Relaxed structures: Fm-3m TiN(100) on I-42d CuInTe2(001)

4 cells of TiN(100) on 1 of CuInTe2(001), with [01-1] along [100]; the film is strained by +3.7% and +3.7% in the plane and −1.3% along its normal. The learned potential PET-MAD placed the film on the substrate, for up to three pairs of terminations. DFT then relaxed up to 6 Å on each side of the interface, with the rest of the substrate held and the rest of the film rigid, and the same atoms of each slab alone.

The interface (8 Cu, 8 In, 24 N, 16 Te and 24 Ti atoms), relaxed in r2SCAN+rVV10:
80
Lattice="6.2088 0 0 0 6.2088 0 0 0 51.2" pbc="T T F"
Te 1.667 4.446 6.731
Cu 0.487 3.672 8.761
In 2.628 5.711 8.85
Te 1.563 1.746 10.167
Te 4.738 4.439 10.218
Cu 3.118 3.091 11.739
In 0.004 0.044 11.787
Te 4.444 1.552 13.314
Te 1.765 4.657 13.314
Cu 3.104 0 14.865
In 0 3.104 14.865
Te 1.552 1.34 16.416
Te 4.657 4.869 16.416
Cu 0 0 17.966
In 3.104 3.104 17.966
Te 4.869 1.552 19.517
Te 1.34 4.657 19.517
In 3.104 0 21.068
Cu 0 3.104 21.068
Te 1.552 1.765 22.619
Te 4.657 4.444 22.619
In 0 0 24.17
Cu 3.104 3.104 24.17
Te 4.444 1.552 25.721
Te 1.765 4.657 25.721
In 0.006 3.084 27.325
Cu 3.175 6.16 27.261
Te 1.784 1.497 28.798
Te 4.513 4.71 28.872
Cu 5.997 0.314 29.645
In 2.646 3.442 30.951
Te 4.928 1.653 31.455
Ti 5.295 0.762 34.023
N 0.628 5.5 34.009
N 3.733 5.491 34.046
Ti 2.196 0.904 34.131
N 0.685 2.405 34.09
N 3.669 2.431 34.132
Ti 5.279 3.892 34.089
Ti 2.162 3.999 34.09
N 5.288 0.844 36.085
N 2.183 0.85 36.087
Ti 0.607 2.402 36.119
Ti 3.768 2.394 36.122
N 5.287 3.943 36.075
N 2.179 3.965 36.092
Ti 0.593 5.508 36.118
Ti 3.767 5.497 36.115
Ti 5.3 0.821 38.197
Ti 2.188 0.855 38.185
N 0.634 2.405 38.214
N 3.727 2.407 38.216
Ti 2.166 3.99 38.187
Ti 5.282 3.951 38.18
N 0.633 5.509 38.212
N 3.73 5.509 38.213
N 2.183 0.853 40.27
N 5.288 0.853 40.27
Ti 0.627 2.406 40.29
Ti 3.732 2.406 40.29
N 2.183 3.958 40.27
N 5.288 3.958 40.27
Ti 0.627 5.51 40.29
Ti 3.732 5.51 40.29
Ti 2.182 0.852 42.351
Ti 5.286 0.852 42.351
N 0.631 2.405 42.371
N 3.736 2.405 42.371
Ti 2.182 3.957 42.351
Ti 5.286 3.957 42.351
N 0.631 5.509 42.371
N 3.736 5.509 42.371
Ti 0.631 2.404 44.317
Ti 3.736 2.404 44.317
Ti 0.631 5.508 44.317
Ti 3.736 5.508 44.317
N 2.186 0.854 44.467
N 5.29 0.854 44.467
N 2.186 3.958 44.467
N 5.29 3.958 44.467

The strained slab of Fm-3m TiN(100) alone (24 N and 24 Ti atoms), relaxed in r2SCAN+rVV10:
48
Lattice="6.2088 0 0 0 6.2088 0 0 0 24" pbc="T T F"
N 0.624 2.43 6.768
N 3.729 2.43 6.768
N 0.624 5.535 6.768
N 3.729 5.535 6.768
Ti 2.176 0.878 6.913
Ti 5.28 0.878 6.913
Ti 2.176 3.982 6.913
Ti 5.28 3.982 6.913
N 2.176 0.878 8.862
N 5.28 0.878 8.862
Ti 0.624 2.43 8.892
Ti 3.728 2.43 8.892
N 2.176 3.983 8.862
N 5.28 3.983 8.862
Ti 0.624 5.535 8.892
Ti 3.728 5.535 8.892
Ti 2.176 0.878 10.943
Ti 5.28 0.878 10.943
Ti 2.176 3.983 10.943
Ti 5.28 3.983 10.943
N 0.624 2.43 10.978
N 3.728 2.43 10.978
N 0.624 5.535 10.978
N 3.728 5.535 10.978
N 2.178 0.879 13.03
N 5.282 0.879 13.03
N 2.178 3.983 13.03
N 5.282 3.983 13.03
Ti 0.622 2.431 13.051
Ti 3.726 2.431 13.051
Ti 0.622 5.535 13.051
Ti 3.726 5.535 13.051
Ti 2.177 0.877 15.111
Ti 5.281 0.877 15.111
N 0.626 2.43 15.131
N 3.73 2.43 15.131
Ti 2.177 3.982 15.111
Ti 5.281 3.982 15.111
N 0.626 5.535 15.131
N 3.73 5.535 15.131
Ti 0.626 2.429 17.078
Ti 3.73 2.429 17.078
Ti 0.626 5.533 17.078
Ti 3.73 5.533 17.078
N 2.181 0.879 17.227
N 5.285 0.879 17.227
N 2.181 3.983 17.227
N 5.285 3.983 17.227
